Relaxed structures from a DFT study of the reaction SiCl2* → SiCl* + Cl* (decomposition of an adsorbed fragment; the group's Cl moves to a surface Ge atom that is two bonds from its site) bridging the two atoms of one dimer (Ge and Ge) on otherwise clean Si(001)-2×1, with its top layer of Ge

They can include metastable forms and reference structures, such as a clean host or a free molecule. Learned potentials proposed many of the starting structures, and made any amorphous part.

A slab (Cl2Ge16H32Si97), relaxed in r2SCAN+rVV10 with the first 64 atoms held:
147
Lattice="15.3748 0 0 0 15.3748 0 0 0 25" pbc="T T F"
H 1.922 0.789 6
H 5.766 0.789 6
H 9.609 0.789 6
H 13.453 0.789 6
H 1.922 3.055 6
H 5.766 3.055 6
H 9.609 3.055 6
H 13.453 3.055 6
H 1.922 4.633 6
H 5.766 4.633 6
H 9.609 4.633 6
H 13.453 4.633 6
H 1.922 6.899 6
H 5.766 6.899 6
H 9.609 6.899 6
H 13.453 6.899 6
H 1.922 8.476 6
H 5.766 8.476 6
H 9.609 8.476 6
H 13.453 8.476 6
H 1.922 10.742 6
H 5.766 10.742 6
H 9.609 10.742 6
H 13.453 10.742 6
H 1.922 12.32 6
H 5.766 12.32 6
H 9.609 12.32 6
H 13.453 12.32 6
H 1.922 14.586 6
H 5.766 14.586 6
H 9.609 14.586 6
H 13.453 14.586 6
Si 1.922 1.922 6.968
Si 5.766 1.922 6.968
Si 9.609 1.922 6.968
Si 13.453 1.922 6.968
Si 1.922 5.766 6.968
Si 5.766 5.766 6.968
Si 9.609 5.766 6.968
Si 13.453 5.766 6.968
Si 1.922 9.609 6.968
Si 5.766 9.609 6.968
Si 9.609 9.609 6.968
Si 13.453 9.609 6.968
Si 1.922 13.453 6.968
Si 5.766 13.453 6.968
Si 9.609 13.453 6.968
Si 13.453 13.453 6.968
Si 0 1.922 8.327
Si 3.844 1.922 8.327
Si 7.687 1.922 8.327
Si 11.531 1.922 8.327
Si 0 5.766 8.327
Si 3.844 5.766 8.327
Si 7.687 5.766 8.327
Si 11.531 5.766 8.327
Si 0 9.609 8.327
Si 3.844 9.609 8.327
Si 7.687 9.609 8.327
Si 11.531 9.609 8.327
Si 0 13.453 8.327
Si 3.844 13.453 8.327
Si 7.687 13.453 8.327
Si 11.531 13.453 8.327
Si 3.89 0 9.681
Si 7.674 0 9.683
Si 11.581 0 9.685
Si 15.357 0 9.687
Si 3.86 3.844 9.684
Si 7.637 3.842 9.682
Si 11.547 3.84 9.676
Si 15.33 3.842 9.681
Si 3.899 7.687 9.69
Si 7.671 7.687 9.687
Si 11.568 7.687 9.691
Si 15.359 7.687 9.689
Si 3.86 11.531 9.684
Si 7.637 11.533 9.681
Si 11.548 11.534 9.676
Si 15.33 11.533 9.681
Si 1.942 0 10.963
Si 9.633 -0.001 10.965
Si 1.902 3.845 10.964
Si 9.592 3.84 10.951
Si 1.946 7.688 10.967
Si 9.621 7.687 10.982
Si 1.902 11.531 10.965
Si 9.593 11.532 10.95
Si 5.785 0 11.111
Si 13.472 0 11.127
Si 5.744 3.847 11.12
Si 13.432 3.834 11.108
Si 5.794 7.688 11.135
Si 13.465 7.688 11.122
Si 5.744 11.528 11.12
Si 13.432 11.541 11.108
Si 1.918 1.923 12.3
Si 9.605 1.924 12.296
Si 9.574 5.748 12.292
Si 1.925 5.765 12.303
Si 1.925 9.611 12.303
Si 9.573 9.625 12.293
Si 9.605 13.447 12.294
Si 1.919 13.453 12.3
Si 5.757 1.919 12.504
Si 13.446 1.925 12.522
Si 5.781 5.759 12.532
Si 13.471 5.751 12.503
Si 5.781 9.616 12.532
Si 13.47 9.624 12.503
Si 5.758 13.456 12.505
Si 13.446 13.45 12.523
Si 11.45 5.753 13.741
Si 11.449 9.626 13.74
Si 3.767 1.794 13.79
Si 11.445 1.79 13.8
Si 7.749 2.045 13.779
Si 0.071 2.051 13.794
Si 0.078 5.631 13.799
Si 7.788 5.631 13.807
Si 3.776 5.896 13.795
Si 3.777 9.481 13.795
Si 0.079 9.741 13.798
Si 7.787 9.744 13.807
Si 0.071 13.321 13.795
Si 7.751 13.33 13.777
Si 3.768 13.583 13.791
Si 11.445 13.588 13.799
Ge 0.933 -0.002 14.601
Ge 8.617 0.001 14.587
Ge 2.91 3.846 14.603
Ge 0.933 7.686 14.607
Ge 2.912 11.531 14.605
Ge 10.513 3.783 14.668
Ge 10.512 11.596 14.668
Ge 8.228 7.687 14.929
Ge 10.945 7.69 14.994
Ge 3.316 0.001 15.405
Ge 10.995 0.002 15.406
Ge 0.528 3.839 15.412
Ge 8.124 3.819 15.425
Ge 3.318 7.689 15.409
Ge 0.529 11.533 15.412
Ge 8.124 11.557 15.425
Si 9.539 7.687 16.868
Cl 9.651 6.013 18.045
Cl 9.647 9.361 18.046

A slab (Cl2Ge16H34Si97), relaxed in r2SCAN+rVV10 with the first 64 atoms held:
149
Lattice="15.3748 0 0 0 15.3748 0 0 0 25" pbc="T T F"
H 1.922 0.789 6
H 5.766 0.789 6
H 9.609 0.789 6
H 13.453 0.789 6
H 1.922 3.055 6
H 5.766 3.055 6
H 9.609 3.055 6
H 13.453 3.055 6
H 1.922 4.633 6
H 5.766 4.633 6
H 9.609 4.633 6
H 13.453 4.633 6
H 1.922 6.899 6
H 5.766 6.899 6
H 9.609 6.899 6
H 13.453 6.899 6
H 1.922 8.476 6
H 5.766 8.476 6
H 9.609 8.476 6
H 13.453 8.476 6
H 1.922 10.742 6
H 5.766 10.742 6
H 9.609 10.742 6
H 13.453 10.742 6
H 1.922 12.32 6
H 5.766 12.32 6
H 9.609 12.32 6
H 13.453 12.32 6
H 1.922 14.586 6
H 5.766 14.586 6
H 9.609 14.586 6
H 13.453 14.586 6
Si 1.922 1.922 6.968
Si 5.766 1.922 6.968
Si 9.609 1.922 6.968
Si 13.453 1.922 6.968
Si 1.922 5.766 6.968
Si 5.766 5.766 6.968
Si 9.609 5.766 6.968
Si 13.453 5.766 6.968
Si 1.922 9.609 6.968
Si 5.766 9.609 6.968
Si 9.609 9.609 6.968
Si 13.453 9.609 6.968
Si 1.922 13.453 6.968
Si 5.766 13.453 6.968
Si 9.609 13.453 6.968
Si 13.453 13.453 6.968
Si 0 1.922 8.327
Si 3.844 1.922 8.327
Si 7.687 1.922 8.327
Si 11.531 1.922 8.327
Si 0 5.766 8.327
Si 3.844 5.766 8.327
Si 7.687 5.766 8.327
Si 11.531 5.766 8.327
Si 0 9.609 8.327
Si 3.844 9.609 8.327
Si 7.687 9.609 8.327
Si 11.531 9.609 8.327
Si 0 13.453 8.327
Si 3.844 13.453 8.327
Si 7.687 13.453 8.327
Si 11.531 13.453 8.327
Si 3.887 -0.001 9.681
Si 11.577 -0.001 9.687
Si 15.355 -0.001 9.686
Si 3.859 3.844 9.686
Si 7.642 3.842 9.68
Si 11.554 3.841 9.674
Si 15.329 3.842 9.682
Si 3.894 7.688 9.688
Si 7.671 7.69 9.684
Si 11.568 7.688 9.691
Si 15.358 7.688 9.688
Si 3.862 11.53 9.687
Si 7.638 11.533 9.683
Si 11.549 11.535 9.676
Si 15.329 11.532 9.683
Si 7.672 15.372 9.68
Si 9.599 3.843 10.946
Si 1.94 0 10.965
Si 9.624 -0.001 10.966
Si 1.901 3.844 10.967
Si 1.943 7.687 10.968
Si 9.618 7.692 10.979
Si 1.902 11.53 10.966
Si 9.594 11.536 10.951
Si 5.75 3.846 11.117
Si 13.435 3.832 11.113
Si 5.791 7.695 11.126
Si 13.467 7.688 11.122
Si 5.748 11.528 11.126
Si 13.43 11.537 11.112
Si 5.784 15.369 11.107
Si 13.471 15.372 11.126
Si 1.917 1.921 12.303
Si 9.638 1.925 12.278
Si 1.922 5.765 12.307
Si 9.602 5.756 12.279
Si 1.926 9.609 12.304
Si 9.579 9.629 12.293
Si 9.605 13.45 12.303
Si 1.919 13.452 12.3
Si 5.747 1.914 12.497
Si 13.445 1.916 12.524
Si 5.763 5.765 12.517
Si 13.468 5.756 12.504
Si 5.786 9.615 12.537
Si 13.464 9.619 12.51
Si 13.447 13.447 12.524
Si 5.761 13.457 12.514
Si 7.763 1.941 13.735
Si 11.441 5.753 13.726
Si 3.765 1.792 13.795
Si 11.436 1.794 13.785
Si 0.068 2.051 13.797
Si 0.074 5.629 13.801
Si 7.786 5.743 13.761
Si 3.772 5.898 13.799
Si 3.778 9.48 13.796
Si 11.444 9.608 13.758
Si 0.078 9.738 13.798
Si 7.799 9.742 13.81
Si 0.072 13.32 13.796
Si 7.752 13.316 13.798
Si 3.767 13.584 13.793
Si 11.448 13.579 13.806
Ge 0.93 0 14.604
Ge 2.907 3.846 14.603
Ge 0.931 7.683 14.609
Ge 2.911 11.53 14.604
Ge 8.686 15.322 14.624
Ge 10.515 11.583 14.674
Ge 10.87 3.794 14.953
Ge 8.216 7.722 14.983
Ge 11.007 7.672 15.029
Ge 8.377 3.829 15.05
Ge 3.314 -0.001 15.409
Ge 11.059 0.007 15.418
Ge 0.524 3.838 15.419
Ge 3.318 7.691 15.413
Ge 0.529 11.531 15.412
Ge 8.126 11.539 15.439
H 7.837 3.799 16.484
Si 9.572 7.588 16.874
Cl 11.703 3.862 16.98
H 9.596 6.303 17.609
Cl 9.651 9.168 18.176

A slab (Cl2Ge16H32Si97), relaxed in r2SCAN+rVV10 with the first 64 atoms held:
147
Lattice="15.3748 0 0 0 15.3748 0 0 0 25" pbc="T T F"
H 1.922 0.789 6
H 5.766 0.789 6
H 9.609 0.789 6
H 13.453 0.789 6
H 1.922 3.055 6
H 5.766 3.055 6
H 9.609 3.055 6
H 13.453 3.055 6
H 1.922 4.633 6
H 5.766 4.633 6
H 9.609 4.633 6
H 13.453 4.633 6
H 1.922 6.899 6
H 5.766 6.899 6
H 9.609 6.899 6
H 13.453 6.899 6
H 1.922 8.476 6
H 5.766 8.476 6
H 9.609 8.476 6
H 13.453 8.476 6
H 1.922 10.742 6
H 5.766 10.742 6
H 9.609 10.742 6
H 13.453 10.742 6
H 1.922 12.32 6
H 5.766 12.32 6
H 9.609 12.32 6
H 13.453 12.32 6
H 1.922 14.586 6
H 5.766 14.586 6
H 9.609 14.586 6
H 13.453 14.586 6
Si 1.922 1.922 6.968
Si 5.766 1.922 6.968
Si 9.609 1.922 6.968
Si 13.453 1.922 6.968
Si 1.922 5.766 6.968
Si 5.766 5.766 6.968
Si 9.609 5.766 6.968
Si 13.453 5.766 6.968
Si 1.922 9.609 6.968
Si 5.766 9.609 6.968
Si 9.609 9.609 6.968
Si 13.453 9.609 6.968
Si 1.922 13.453 6.968
Si 5.766 13.453 6.968
Si 9.609 13.453 6.968
Si 13.453 13.453 6.968
Si 0 1.922 8.327
Si 3.844 1.922 8.327
Si 7.687 1.922 8.327
Si 11.531 1.922 8.327
Si 0 5.766 8.327
Si 3.844 5.766 8.327
Si 7.687 5.766 8.327
Si 11.531 5.766 8.327
Si 0 9.609 8.327
Si 3.844 9.609 8.327
Si 7.687 9.609 8.327
Si 11.531 9.609 8.327
Si 0 13.453 8.327
Si 3.844 13.453 8.327
Si 7.687 13.453 8.327
Si 11.531 13.453 8.327
Si 3.889 0.001 9.681
Si 11.58 0 9.686
Si 15.358 -0.001 9.685
Si 3.857 3.843 9.683
Si 7.643 3.842 9.684
Si 11.547 3.842 9.681
Si 15.329 3.841 9.68
Si 3.891 7.689 9.684
Si 7.671 7.69 9.683
Si 11.568 7.687 9.691
Si 15.359 7.69 9.684
Si 3.861 11.532 9.684
Si 7.645 11.529 9.69
Si 11.546 11.53 9.684
Si 15.329 11.533 9.681
Si 7.674 15.373 9.681
Si 1.942 0.002 10.965
Si 1.9 3.843 10.965
Si 9.592 3.833 10.966
Si 1.942 7.688 10.965
Si 9.615 7.685 10.981
Si 1.902 11.533 10.963
Si 9.597 11.52 10.978
Si 9.627 15.371 10.964
Si 5.785 0.003 11.108
Si 5.745 3.844 11.112
Si 13.436 3.83 11.109
Si 5.786 7.699 11.116
Si 13.471 7.692 11.114
Si 5.745 11.538 11.119
Si 13.434 11.542 11.11
Si 13.476 15.372 11.122
Si 1.919 1.922 12.304
Si 9.641 1.915 12.3
Si 1.921 5.765 12.302
Si 9.606 5.753 12.295
Si 1.925 9.611 12.299
Si 9.585 9.593 12.331
Si 9.616 13.449 12.304
Si 1.92 13.454 12.301
Si 5.753 1.921 12.505
Si 13.451 1.914 12.521
Si 5.748 5.768 12.498
Si 13.482 5.76 12.488
Si 5.769 9.622 12.518
Si 13.476 9.624 12.501
Si 5.76 13.466 12.509
Si 13.449 13.451 12.524
Si 11.471 5.757 13.714
Si 3.768 1.795 13.794
Si 11.452 1.788 13.786
Si 7.758 1.983 13.766
Si 0.07 2.052 13.796
Si 0.077 5.63 13.799
Si 7.751 5.75 13.753
Si 3.768 5.898 13.792
Si 3.773 9.485 13.79
Si 11.479 9.606 13.775
Si 0.083 9.743 13.795
Si 7.757 9.751 13.811
Si 0.074 13.324 13.795
Si 7.757 13.353 13.781
Si 3.769 13.589 13.793
Si 11.455 13.59 13.812
Ge 0.933 0.002 14.605
Ge 2.907 3.847 14.602
Ge 0.934 7.686 14.601
Ge 2.912 11.536 14.601
Ge 8.68 15.357 14.623
Ge 10.53 11.585 14.667
Ge 10.903 3.8 14.933
Ge 8.243 7.722 14.952
Ge 10.96 7.656 15.03
Ge 8.392 3.872 15.091
Ge 3.317 0.003 15.41
Ge 11.057 0.013 15.427
Ge 0.523 3.84 15.419
Ge 3.32 7.693 15.406
Ge 0.53 11.535 15.411
Ge 8.138 11.565 15.404
Cl 11.781 3.871 16.937
Si 9.565 7.494 16.967
Cl 9.664 9.435 17.781

A slab (Cl2Ge16H32Si97), relaxed in r2SCAN+rVV10 with the first 64 atoms held:
147
Lattice="15.3748 0 0 0 15.3748 0 0 0 25" pbc="T T F"
H 1.922 0.789 6
H 5.766 0.789 6
H 9.609 0.789 6
H 13.453 0.789 6
H 1.922 3.055 6
H 5.766 3.055 6
H 9.609 3.055 6
H 13.453 3.055 6
H 1.922 4.633 6
H 5.766 4.633 6
H 9.609 4.633 6
H 13.453 4.633 6
H 1.922 6.899 6
H 5.766 6.899 6
H 9.609 6.899 6
H 13.453 6.899 6
H 1.922 8.476 6
H 5.766 8.476 6
H 9.609 8.476 6
H 13.453 8.476 6
H 1.922 10.742 6
H 5.766 10.742 6
H 9.609 10.742 6
H 13.453 10.742 6
H 1.922 12.32 6
H 5.766 12.32 6
H 9.609 12.32 6
H 13.453 12.32 6
H 1.922 14.586 6
H 5.766 14.586 6
H 9.609 14.586 6
H 13.453 14.586 6
Si 1.922 1.922 6.968
Si 5.766 1.922 6.968
Si 9.609 1.922 6.968
Si 13.453 1.922 6.968
Si 1.922 5.766 6.968
Si 5.766 5.766 6.968
Si 9.609 5.766 6.968
Si 13.453 5.766 6.968
Si 1.922 9.609 6.968
Si 5.766 9.609 6.968
Si 9.609 9.609 6.968
Si 13.453 9.609 6.968
Si 1.922 13.453 6.968
Si 5.766 13.453 6.968
Si 9.609 13.453 6.968
Si 13.453 13.453 6.968
Si 0 1.922 8.327
Si 3.844 1.922 8.327
Si 7.687 1.922 8.327
Si 11.531 1.922 8.327
Si 0 5.766 8.327
Si 3.844 5.766 8.327
Si 7.687 5.766 8.327
Si 11.531 5.766 8.327
Si 0 9.609 8.327
Si 3.844 9.609 8.327
Si 7.687 9.609 8.327
Si 11.531 9.609 8.327
Si 0 13.453 8.327
Si 3.844 13.453 8.327
Si 7.687 13.453 8.327
Si 11.531 13.453 8.327
Si 3.894 0.003 9.685
Si 11.581 0.001 9.687
Si 15.359 0.001 9.687
Si 3.854 3.842 9.682
Si 7.639 3.843 9.686
Si 11.545 3.842 9.684
Si 15.328 3.841 9.679
Si 3.891 7.689 9.683
Si 7.667 7.691 9.678
Si 11.572 7.689 9.686
Si 15.361 7.688 9.682
Si 3.858 11.534 9.679
Si 7.648 11.526 9.695
Si 11.544 11.524 9.69
Si 15.332 11.535 9.677
Si 7.675 15.372 9.683
Si 1.944 0.005 10.966
Si 9.628 0.001 10.965
Si 1.897 3.842 10.966
Si 9.589 3.815 10.968
Si 1.942 7.685 10.965
Si 9.616 7.673 10.964
Si 1.904 11.537 10.962
Si 9.595 11.514 10.998
Si 5.791 0.015 11.117
Si 13.476 0.012 11.127
Si 5.738 3.837 11.11
Si 13.437 3.829 11.108
Si 5.786 7.691 11.116
Si 13.473 7.687 11.111
Si 5.741 11.549 11.112
Si 13.439 11.553 11.106
Si 1.921 1.924 12.309
Si 9.625 1.905 12.321
Si 1.922 5.765 12.304
Si 9.591 5.756 12.276
Si 1.926 9.612 12.292
Si 9.595 9.556 12.346
Si 1.923 13.457 12.3
Si 9.621 13.451 12.306
Si 5.781 1.929 12.525
Si 13.437 1.926 12.535
Si 5.761 5.759 12.493
Si 13.478 5.757 12.487
Si 5.743 9.628 12.496
Si 13.5 9.627 12.48
Si 5.76 13.471 12.51
Si 13.456 13.462 12.521
Si 7.76 5.608 13.747
Si 11.456 5.704 13.694
Si 3.778 1.802 13.791
Si 11.435 1.841 13.803
Si 0.066 2.06 13.799
Si 7.771 2.092 13.818
Si 0.074 5.627 13.801
Si 3.777 5.892 13.785
Si 3.764 9.49 13.788
Si 11.516 9.636 13.759
Si 0.091 9.747 13.794
Si 7.72 9.762 13.795
Si 0.079 13.333 13.793
Si 7.764 13.411 13.772
Si 3.771 13.596 13.796
Si 11.468 13.64 13.812
Ge 0.935 0.013 14.605
Ge 8.66 0.06 14.618
Ge 2.909 3.847 14.605
Ge 0.937 7.683 14.595
Ge 2.911 11.544 14.602
Ge 10.557 11.625 14.626
Ge 8.189 7.671 14.809
Ge 10.966 7.654 14.943
Ge 10.752 3.814 14.972
Ge 8.18 11.587 15.337
Ge 3.319 0.013 15.408
Ge 11.04 0.048 15.425
Ge 0.524 3.843 15.425
Ge 8.228 3.889 15.415
Ge 3.323 7.689 15.398
Ge 0.529 11.541 15.41
Si 9.52 7.605 16.803
Cl 11.819 3.93 16.901
Cl 9.524 9.505 17.674

A slab (Cl2Ge16H32Si97), relaxed in r2SCAN+rVV10 with the first 64 atoms held:
147
Lattice="15.3748 0 0 0 15.3748 0 0 0 25" pbc="T T F"
H 1.922 0.789 6
H 5.766 0.789 6
H 9.609 0.789 6
H 13.453 0.789 6
H 1.922 3.055 6
H 5.766 3.055 6
H 9.609 3.055 6
H 13.453 3.055 6
H 1.922 4.633 6
H 5.766 4.633 6
H 9.609 4.633 6
H 13.453 4.633 6
H 1.922 6.899 6
H 5.766 6.899 6
H 9.609 6.899 6
H 13.453 6.899 6
H 1.922 8.476 6
H 5.766 8.476 6
H 9.609 8.476 6
H 13.453 8.476 6
H 1.922 10.742 6
H 5.766 10.742 6
H 9.609 10.742 6
H 13.453 10.742 6
H 1.922 12.32 6
H 5.766 12.32 6
H 9.609 12.32 6
H 13.453 12.32 6
H 1.922 14.586 6
H 5.766 14.586 6
H 9.609 14.586 6
H 13.453 14.586 6
Si 1.922 1.922 6.968
Si 5.766 1.922 6.968
Si 9.609 1.922 6.968
Si 13.453 1.922 6.968
Si 1.922 5.766 6.968
Si 5.766 5.766 6.968
Si 9.609 5.766 6.968
Si 13.453 5.766 6.968
Si 1.922 9.609 6.968
Si 5.766 9.609 6.968
Si 9.609 9.609 6.968
Si 13.453 9.609 6.968
Si 1.922 13.453 6.968
Si 5.766 13.453 6.968
Si 9.609 13.453 6.968
Si 13.453 13.453 6.968
Si 0 1.922 8.327
Si 3.844 1.922 8.327
Si 7.687 1.922 8.327
Si 11.531 1.922 8.327
Si 0 5.766 8.327
Si 3.844 5.766 8.327
Si 7.687 5.766 8.327
Si 11.531 5.766 8.327
Si 0 9.609 8.327
Si 3.844 9.609 8.327
Si 7.687 9.609 8.327
Si 11.531 9.609 8.327
Si 0 13.453 8.327
Si 3.844 13.453 8.327
Si 7.687 13.453 8.327
Si 11.531 13.453 8.327
Si 3.887 -0.001 9.68
Si 11.583 -0.001 9.687
Si 15.351 0.002 9.692
Si 3.854 3.842 9.682
Si 7.646 3.845 9.685
Si 11.555 3.843 9.681
Si 15.33 3.84 9.679
Si 3.888 7.69 9.68
Si 7.669 7.69 9.68
Si 11.572 7.689 9.686
Si 15.357 7.687 9.684
Si 3.862 11.533 9.683
Si 7.646 11.527 9.695
Si 11.54 11.526 9.692
Si 15.335 11.536 9.675
Si 7.677 15.372 9.684
Si 1.941 0.004 10.964
Si 9.634 0.002 10.966
Si 1.899 3.842 10.967
Si 9.6 3.828 10.961
Si 1.94 7.686 10.964
Si 9.62 7.677 10.967
Si 1.904 11.535 10.963
Si 9.589 11.518 11.002
Si 5.783 0 11.104
Si 13.468 0.02 11.139
Si 5.743 3.837 11.105
Si 13.444 3.827 11.111
Si 5.783 7.694 11.11
Si 13.468 7.682 11.117
Si 5.745 11.54 11.122
Si 13.441 11.557 11.1
Si 1.919 1.922 12.308
Si 9.664 1.92 12.3
Si 1.922 5.766 12.302
Si 9.628 5.761 12.285
Si 1.927 9.612 12.294
Si 9.591 9.56 12.346
Si 1.922 13.456 12.299
Si 9.62 13.456 12.317
Si 5.751 1.915 12.499
Si 5.74 5.761 12.486
Si 13.46 5.75 12.494
Si 5.752 9.618 12.512
Si 13.503 9.633 12.471
Si 5.759 13.467 12.516
Si 13.455 13.462 12.521
Si 13.411 1.934 12.553
Si 7.769 1.96 13.727
Si 11.465 5.599 13.749
Si 7.757 5.702 13.703
Si 11.521 9.65 13.744
Si 3.771 1.794 13.797
Si 0.059 2.059 13.791
Si 0.069 5.628 13.79
Si 3.769 5.894 13.793
Si 3.765 9.484 13.792
Si 0.09 9.748 13.793
Si 7.734 9.734 13.815
Si 0.078 13.333 13.793
Si 7.759 13.375 13.791
Si 3.767 13.593 13.796
Si 11.47 13.629 13.821
Si 11.415 1.959 13.854
Ge 0.931 0.015 14.603
Ge 2.915 3.844 14.612
Ge 0.928 7.682 14.593
Ge 2.909 11.539 14.602
Ge 10.548 11.62 14.64
Ge 8.705 15.37 14.64
Ge 11.015 7.63 14.871
Ge 8.225 7.678 14.906
Ge 8.528 3.84 14.996
Ge 3.315 0.006 15.414
Ge 11.076 0.075 15.401
Ge 0.526 3.843 15.411
Ge 11.045 3.846 15.382
Ge 3.313 7.688 15.406
Ge 0.528 11.541 15.41
Ge 8.169 11.561 15.365
Si 9.65 7.578 16.806
Cl 7.394 3.858 16.891
Cl 9.659 9.469 17.701

A slab (Cl2Ge16H34Si97), relaxed in r2SCAN+rVV10 with the first 64 atoms held:
149
Lattice="15.3748 0 0 0 15.3748 0 0 0 25" pbc="T T F"
H 1.922 0.789 6
H 5.766 0.789 6
H 9.609 0.789 6
H 13.453 0.789 6
H 1.922 3.055 6
H 5.766 3.055 6
H 9.609 3.055 6
H 13.453 3.055 6
H 1.922 4.633 6
H 5.766 4.633 6
H 9.609 4.633 6
H 13.453 4.633 6
H 1.922 6.899 6
H 5.766 6.899 6
H 9.609 6.899 6
H 13.453 6.899 6
H 1.922 8.476 6
H 5.766 8.476 6
H 9.609 8.476 6
H 13.453 8.476 6
H 1.922 10.742 6
H 5.766 10.742 6
H 9.609 10.742 6
H 13.453 10.742 6
H 1.922 12.32 6
H 5.766 12.32 6
H 9.609 12.32 6
H 13.453 12.32 6
H 1.922 14.586 6
H 5.766 14.586 6
H 9.609 14.586 6
H 13.453 14.586 6
Si 1.922 1.922 6.968
Si 5.766 1.922 6.968
Si 9.609 1.922 6.968
Si 13.453 1.922 6.968
Si 1.922 5.766 6.968
Si 5.766 5.766 6.968
Si 9.609 5.766 6.968
Si 13.453 5.766 6.968
Si 1.922 9.609 6.968
Si 5.766 9.609 6.968
Si 9.609 9.609 6.968
Si 13.453 9.609 6.968
Si 1.922 13.453 6.968
Si 5.766 13.453 6.968
Si 9.609 13.453 6.968
Si 13.453 13.453 6.968
Si 0 1.922 8.327
Si 3.844 1.922 8.327
Si 7.687 1.922 8.327
Si 11.531 1.922 8.327
Si 0 5.766 8.327
Si 3.844 5.766 8.327
Si 7.687 5.766 8.327
Si 11.531 5.766 8.327
Si 0 9.609 8.327
Si 3.844 9.609 8.327
Si 7.687 9.609 8.327
Si 11.531 9.609 8.327
Si 0 13.453 8.327
Si 3.844 13.453 8.327
Si 7.687 13.453 8.327
Si 11.531 13.453 8.327
Si 3.886 0.001 9.681
Si 7.672 0.002 9.68
Si 11.577 0.001 9.687
Si 15.355 0.001 9.687
Si 3.862 3.844 9.687
Si 7.639 3.842 9.683
Si 11.548 3.839 9.677
Si 15.329 3.843 9.683
Si 3.895 7.686 9.688
Si 7.671 7.685 9.685
Si 11.568 7.687 9.691
Si 15.358 7.686 9.688
Si 3.859 11.531 9.686
Si 7.642 11.533 9.68
Si 11.554 11.533 9.674
Si 15.329 11.533 9.682
Si 9.598 11.531 10.946
Si 1.94 0 10.965
Si 9.624 0.001 10.966
Si 1.902 3.845 10.966
Si 9.594 3.838 10.951
Si 1.943 7.688 10.968
Si 9.618 7.683 10.979
Si 1.901 11.531 10.967
Si 5.783 0.006 11.107
Si 13.471 0.002 11.126
Si 5.748 3.847 11.126
Si 13.431 3.838 11.112
Si 5.791 7.68 11.126
Si 13.467 7.687 11.122
Si 5.75 11.528 11.117
Si 13.434 11.543 11.113
Si 1.919 1.923 12.301
Si 9.605 1.924 12.304
Si 9.579 5.745 12.292
Si 1.926 5.766 12.305
Si 1.922 9.61 12.306
Si 9.602 9.619 12.28
Si 9.638 13.45 12.278
Si 1.917 13.454 12.303
Si 5.761 1.917 12.514
Si 13.447 1.928 12.523
Si 5.786 5.76 12.538
Si 13.465 5.756 12.51
Si 5.763 9.609 12.517
Si 13.468 9.619 12.503
Si 5.746 13.46 12.498
Si 13.445 13.459 12.525
Si 11.442 9.623 13.726
Si 7.763 13.433 13.734
Si 3.767 1.794 13.793
Si 11.448 1.797 13.806
Si 0.072 2.052 13.795
Si 7.752 2.058 13.798
Si 0.078 5.633 13.799
Si 7.8 5.632 13.81
Si 11.444 5.768 13.758
Si 3.778 5.896 13.797
Si 3.772 9.479 13.798
Si 7.787 9.63 13.762
Si 0.074 9.743 13.801
Si 0.068 13.321 13.797
Si 3.765 13.585 13.796
Si 11.435 13.582 13.785
Ge 8.685 0.052 14.624
Ge 2.911 3.847 14.605
Ge 0.931 7.689 14.609
Ge 2.907 11.531 14.603
Ge 0.93 15.373 14.604
Ge 10.515 3.793 14.675
Ge 8.217 7.651 14.984
Ge 11.007 7.704 15.028
Ge 10.869 11.581 14.954
Ge 8.377 11.545 15.05
Ge 3.314 0.003 15.409
Ge 0.529 3.841 15.412
Ge 8.126 3.835 15.439
Ge 3.317 7.686 15.413
Ge 0.525 11.534 15.418
Ge 11.058 15.369 15.418
H 7.835 11.576 16.484
Si 9.574 7.785 16.874
Cl 11.702 11.515 16.98
H 9.595 9.068 17.613
Cl 9.656 6.202 18.174
